Relaxed surfaces of CaBi2O6 (P-31m)

Miller indices refer to the conventional cell with roughly a = 5.6 Å, c = 4.9 Å. A slab's termination, or an adsorbate's site, needn't be the most stable one. Unless it was free, the lattice is the bulk crystal's, which may come from another functional.

A (0001) slab (8 Bi, 4 Ca and 24 O atoms), relaxed in r2SCAN:
36
Lattice="5.5342 0 0 0 9.5856 0 0 0 25.022" pbc="T T F"
Ca 0.066 0 8.096
O 1.652 2.813 8.744
O 1.652 6.772 8.744
O 2.142 0 8.797
O 4.489 1.741 8.839
O 4.843 4.793 8.821
O 4.489 7.844 8.839
Bi 2.752 1.623 10.03
Bi 0.014 3.221 9.956
Bi 0.014 6.364 9.956
Bi 2.752 7.963 10.03
O 3.548 0 11.13
O 0.946 1.687 11.133
O 3.775 3.087 11.125
O 0.846 4.793 11.121
O 3.775 6.499 11.125
O 0.946 7.899 11.133
Ca 5.512 0 12.539
Ca 2.789 4.793 12.483
O 1.921 0 13.901
O 4.527 1.706 13.897
O 1.822 3.106 13.889
O 4.754 4.793 13.892
O 1.822 6.48 13.889
O 4.527 7.88 13.897
Bi 0.015 3.17 14.992
Bi 0.015 6.416 14.992
Bi 2.753 1.571 15.066
Bi 2.753 8.014 15.066
O 3.458 0 16.201
O 3.812 3.052 16.183
O 0.625 4.793 16.225
O 3.812 6.534 16.183
O 1.115 1.98 16.278
O 1.115 7.606 16.278
Ca 2.701 4.793 16.926

A (0001) slab with OH added as an adsorbate (8 Bi, 4 Ca, 1 H and 25 O atoms, net moment 1 μB), relaxed in r2SCAN with the first 25 atoms held:
38
Lattice="5.5342 0 0 0 9.5856 0 0 0 25.022" pbc="T T F"
Ca 0.066 0 6.846
O 2.142 0 7.547
O 1.652 2.813 7.494
O 1.652 6.772 7.494
O 4.489 1.741 7.589
O 4.843 4.793 7.571
O 4.489 7.844 7.589
Bi 0.014 3.221 8.706
Bi 0.014 6.364 8.706
Bi 2.752 1.623 8.78
Bi 2.752 7.963 8.78
O 3.548 0 9.88
O 0.946 1.687 9.883
O 3.775 3.087 9.875
O 0.846 4.793 9.871
O 3.775 6.499 9.875
O 0.946 7.899 9.883
Ca 2.789 4.793 11.233
Ca 5.512 0 11.289
O 4.527 1.706 12.647
O 1.822 3.106 12.639
O 4.754 4.793 12.642
O 1.822 6.48 12.639
O 4.527 7.88 12.647
O 1.921 0 12.651
Bi 2.752 1.588 13.804
Bi 0.014 3.18 13.759
Bi 0.014 6.405 13.758
Bi 2.752 7.998 13.804
O 3.803 3.057 14.927
O 3.801 6.526 14.926
O 3.46 -0.001 14.951
O 1.1 1.939 15.014
O 0.67 4.793 14.966
O 1.098 7.648 15.013
Ca 2.725 4.794 15.887
O 2.708 4.932 18.183
H 2.029 5.138 18.839

A (0001) slab with OH added as an adsorbate (8 Bi, 4 Ca, 1 H and 25 O atoms), relaxed in r2SCAN with the first 25 atoms held:
38
Lattice="5.5342 0 0 0 9.5856 0 0 0 25.022" pbc="T T F"
Ca 0.066 0 6.846
O 2.142 0 7.547
O 1.652 2.813 7.494
O 1.652 6.772 7.494
O 4.489 1.741 7.589
O 4.843 4.793 7.571
O 4.489 7.844 7.589
Bi 0.014 3.221 8.706
Bi 0.014 6.364 8.706
Bi 2.752 1.623 8.78
Bi 2.752 7.963 8.78
O 3.548 0 9.88
O 0.946 1.687 9.883
O 3.775 3.087 9.875
O 0.846 4.793 9.871
O 3.775 6.499 9.875
O 0.946 7.899 9.883
Ca 2.789 4.793 11.233
Ca 5.512 0 11.289
O 4.527 1.706 12.647
O 1.822 3.106 12.639
O 4.754 4.793 12.642
O 1.822 6.48 12.639
O 4.527 7.88 12.647
O 1.921 0 12.651
Bi 2.737 1.629 13.758
Bi 0.009 3.182 13.765
Bi 0.009 6.403 13.764
Bi 2.737 7.956 13.759
O 1.092 1.907 15.022
O 3.808 3.057 14.966
O 0.667 4.793 15.007
O 3.809 6.528 14.966
O 1.092 7.676 15.023
O 3.432 0.001 15.208
Ca 2.726 4.793 15.751
H 1.807 0.007 16.197
O 2.751 0.003 16.458

A (0001) slab (8 Bi, 4 Ca and 24 O atoms), relaxed in HSE06+D4 with the first 25 atoms held:
36
Lattice="5.5342 0 0 0 9.5856 0 0 0 25.022" pbc="T T F"
Ca 0.066 0 6.846
O 2.142 0 7.547
O 1.652 2.813 7.494
O 1.652 6.772 7.494
O 4.489 1.741 7.589
O 4.843 4.793 7.571
O 4.489 7.844 7.589
Bi 0.014 3.221 8.706
Bi 0.014 6.364 8.706
Bi 2.752 1.623 8.78
Bi 2.752 7.963 8.78
O 3.548 0 9.88
O 0.946 1.687 9.883
O 3.775 3.087 9.875
O 0.846 4.793 9.871
O 3.775 6.499 9.875
O 0.946 7.899 9.883
Ca 2.789 4.793 11.233
Ca 5.512 0 11.289
O 4.527 1.706 12.647
O 1.822 3.106 12.639
O 4.754 4.793 12.642
O 1.822 6.48 12.639
O 4.527 7.88 12.647
O 1.921 0 12.651
Bi 0.015 3.169 13.71
Bi 0.015 6.416 13.71
Bi 2.753 1.571 13.784
Bi 2.753 8.015 13.784
O 3.446 0 14.898
O 3.815 3.047 14.877
O 0.629 4.793 14.914
O 3.815 6.538 14.877
O 1.115 1.98 14.97
O 1.115 7.606 14.97
Ca 2.706 4.793 15.596

A (0001) slab (8 Bi, 4 Ca and 24 O atoms), relaxed in RPBE:
36
Lattice="5.6398 0 0 0 9.7684 0 0 0 25.4614" pbc="T T F"
Ca 0.056 0 8.215
O 1.685 2.875 8.831
O 1.685 6.893 8.831
O 2.176 0 8.875
O 4.573 1.785 8.915
O 4.953 4.884 8.905
O 4.573 7.983 8.915
Bi 2.804 1.655 10.136
Bi 0.016 3.284 10.075
Bi 0.016 6.485 10.075
Bi 2.804 8.114 10.136
O 3.62 0 11.263
O 0.97 1.72 11.279
O 3.845 3.141 11.269
O 0.852 4.884 11.277
O 3.845 6.627 11.269
O 0.97 8.049 11.279
Ca 2.828 4.884 12.698
Ca 5.631 0 12.764
O 1.968 0 14.184
O 4.615 1.743 14.192
O 1.85 3.164 14.183
O 4.84 4.884 14.198
O 1.85 6.604 14.183
O 4.615 8.025 14.192
Bi 0.016 3.23 15.325
Bi 0.016 6.539 15.325
Bi 2.804 1.601 15.387
Bi 2.804 8.168 15.387
O 3.887 3.099 16.546
O 3.887 6.67 16.546
O 3.506 0 16.557
O 1.135 2.009 16.63
O 0.643 4.884 16.586
O 1.135 7.759 16.63
Ca 2.764 4.884 17.246

A (0001) slab with H added as an adsorbate (8 Bi, 4 Ca, 1 H and 24 O atoms), relaxed in RPBE with the first 25 atoms held:
37
Lattice="5.6398 0 0 0 9.7684 0 0 0 25.4614" pbc="T T F"
Ca 0.056 0 6.965
O 2.176 0 7.625
O 1.685 2.875 7.581
O 1.685 6.893 7.581
O 4.573 1.785 7.665
O 4.953 4.884 7.655
O 4.573 7.983 7.665
Bi 0.016 3.284 8.825
Bi 0.016 6.485 8.825
Bi 2.804 1.655 8.886
Bi 2.804 8.114 8.886
O 3.62 0 10.013
O 0.97 1.72 10.029
O 3.845 3.141 10.019
O 0.852 4.884 10.027
O 3.845 6.627 10.019
O 0.97 8.049 10.029
Ca 2.828 4.884 11.448
Ca 5.631 0 11.514
O 1.968 0 12.934
O 4.615 1.743 12.942
O 1.85 3.164 12.933
O 4.84 4.884 12.948
O 1.85 6.604 12.933
O 4.615 8.025 12.942
Bi 2.793 1.651 14.08
Bi 0.015 3.243 14.09
Bi 0.015 6.526 14.09
Bi 2.793 8.117 14.08
O 1.11 1.907 15.348
O 3.884 3.084 15.331
O 3.884 6.685 15.331
O 1.11 7.861 15.348
O 0.681 4.884 15.377
O 3.585 0 15.455
H 4.566 0 15.484
Ca 2.797 4.884 16.042

A (3-1-21) slab (14 Bi, 7 Ca and 42 O atoms), relaxed in r2SCAN:
63
Lattice="7.4579 0 0 -2.8075 10.4396 0 0 0 26.7666" pbc="T T F"
O 3.107 8.253 7.659
O 1.778 8.758 7.8
Bi 1.534 2.938 7.971
O 3.064 6.886 8.127
O -1.378 7.419 8.259
Bi 4.057 0.534 8.561
O 5.213 4.4 8.86
O 0.896 4.669 8.879
Ca 0.723 6.987 8.862
O -0.057 2.108 9.077
O 2.941 2.36 9.344
Bi 4.833 6.44 9.43
O -0.197 10.022 9.773
Bi -0.681 3.934 10.135
O 5.25 0.239 10.223
Ca -2.619 10.349 10.186
O 4.429 8.166 10.689
O 3.422 5.615 10.845
O -0.972 5.887 10.83
O 1.393 7.841 10.816
O 5.573 2.923 11.531
Ca 3.199 3.335 11.525
Bi 1.012 9.76 11.523
O 0.799 3.506 11.638
Bi 3.035 7.337 11.985
O 0.189 0.635 12.341
O 3.154 1.081 12.442
O -0.575 8.929 12.67
O 2.5 9.209 12.888
Bi -0.427 2.527 13.014
O 1.618 6.309 13.231
Ca -0.754 6.592 13.383
O 4.331 6.874 13.536
Bi 1.726 0.217 13.753
O 3.449 3.974 13.879
O -0.934 4.254 14.096
O 5.603 1.663 14.325
O 1.11 2.108 14.426
Bi 2.915 5.847 14.782
O -2.308 9.677 15.128
Bi 4.938 3.423 15.244
Ca 2.75 9.848 15.242
O 0.376 10.26 15.236
O -0.537 7.296 15.937
O 2.527 7.568 15.922
O 4.556 5.342 15.95
O 1.52 5.017 16.077
O 3.507 2.505 16.543
Ca 1.11 2.835 16.58
Bi -0.828 9.249 16.632
O 6.146 3.162 16.994
Bi 1.116 6.743 17.336
O 5.815 0.384 17.422
O 1.356 0.636 17.69
Ca 5.226 6.196 17.905
O 5.053 8.514 17.888
O 0.736 8.783 17.907
Bi 4.7 2.21 18.205
O -0.13 5.764 18.507
O 2.885 6.298 18.64
Bi 4.415 10.245 18.796
O 4.171 4.425 18.967
O 2.842 4.93 19.108

A (10-13) slab (14 Bi, 7 Ca and 42 O atoms), relaxed in r2SCAN:
63
Lattice="5.5338 0 0 2.7669 15.2218 0 0 0 25.8939" pbc="T T F"
O 2.882 2.235 7.689
O 2.004 9.366 7.781
Bi 5.57 13.564 7.854
O 2.418 1.144 8.225
Bi 2.742 11.327 8.195
O 4.398 7.48 8.38
O 3.689 0.045 8.684
Ca 2.811 4.391 8.681
O 3.796 13.585 8.826
O 1.716 6.426 8.937
O 6.464 12.019 9.078
Bi 2.734 8.294 9.351
O 4.816 4.814 9.603
O 3.557 10.275 9.822
Ca 0.069 0.095 9.971
Bi 5.487 6.82 10.013
O 1.749 3.278 10.301
O 6.486 8.615 10.49
O 4.525 2.119 10.714
O 3.702 7.345 11.027
Ca 5.525 10.774 11.038
O 1.991 0.504 11.249
Bi 5.54 3.853 11.342
O 7.28 14.091 11.647
O 6.282 5.765 11.712
Bi 2.778 2.338 11.892
O 4.542 12.83 11.998
O 3.744 4.128 12.407
O 7.503 11.182 12.453
Bi 5.531 14.531 12.77
O 0.992 2.826 12.906
Ca 2.767 6.169 12.947
O 4.542 9.512 12.988
Bi 2.769 13.028 13.123
O 3.564 1.155 13.441
O 1.79 8.21 13.487
O 3.758 14.73 13.896
Bi 2.756 10 14.002
O 4.786 6.573 14.181
O 6.554 13.468 14.247
Bi 5.528 8.484 14.552
O 3.543 11.833 14.645
Ca 5.543 1.564 14.856
O 1.832 4.993 14.867
O 6.542 10.218 15.18
O 4.581 3.723 15.404
O 3.785 9.059 15.593
Bi 5.581 5.518 15.881
Ca 5.465 12.242 15.923
O 1.976 2.062 16.072
O 6.252 7.523 16.291
Bi 2.8 4.043 16.543
O 4.603 0.318 16.815
O 3.818 5.911 16.957
O 4.505 13.974 17.068
Ca 2.723 7.946 17.213
O 7.378 12.293 17.21
O 1.136 4.857 17.514
Bi 2.792 1.01 17.698
O 3.115 11.194 17.668
Bi 2.73 13.995 18.04
O 3.53 2.971 18.113
O 2.652 10.102 18.205

A (10-11) slab (6 Bi, 3 Ca and 18 O atoms), relaxed in r2SCAN:
27
Lattice="5.5338 0 0 2.7669 6.9256 0 0 0 24.4902" pbc="T T F"
O 4.393 6.273 7.551
O 6.347 2.305 7.817
Bi 5.624 0.551 8.339
O 7.342 5.579 8.381
Ca 2.645 3.306 8.836
O 3.701 1.166 8.939
Bi 5.54 6.18 9.272
O 4.761 4.245 9.71
O 1.052 0.2 10.142
O 1.77 3.091 10.986
O 6.341 5.933 11.22
Bi 5.525 4.029 11.654
O 4.533 2.172 11.922
Ca 0 0 12.245
O 3.768 4.753 12.568
Bi 2.775 2.896 12.836
O 1.96 0.992 13.27
O 6.531 3.834 13.505
O 7.249 6.726 14.348
O 3.54 2.681 14.781
Bi 2.761 0.746 15.218
O 4.6 5.76 15.551
Ca 5.656 3.62 15.654
O 0.958 1.347 16.109
Bi 2.677 6.375 16.151
O 1.953 4.621 16.673
O 3.908 0.652 16.939
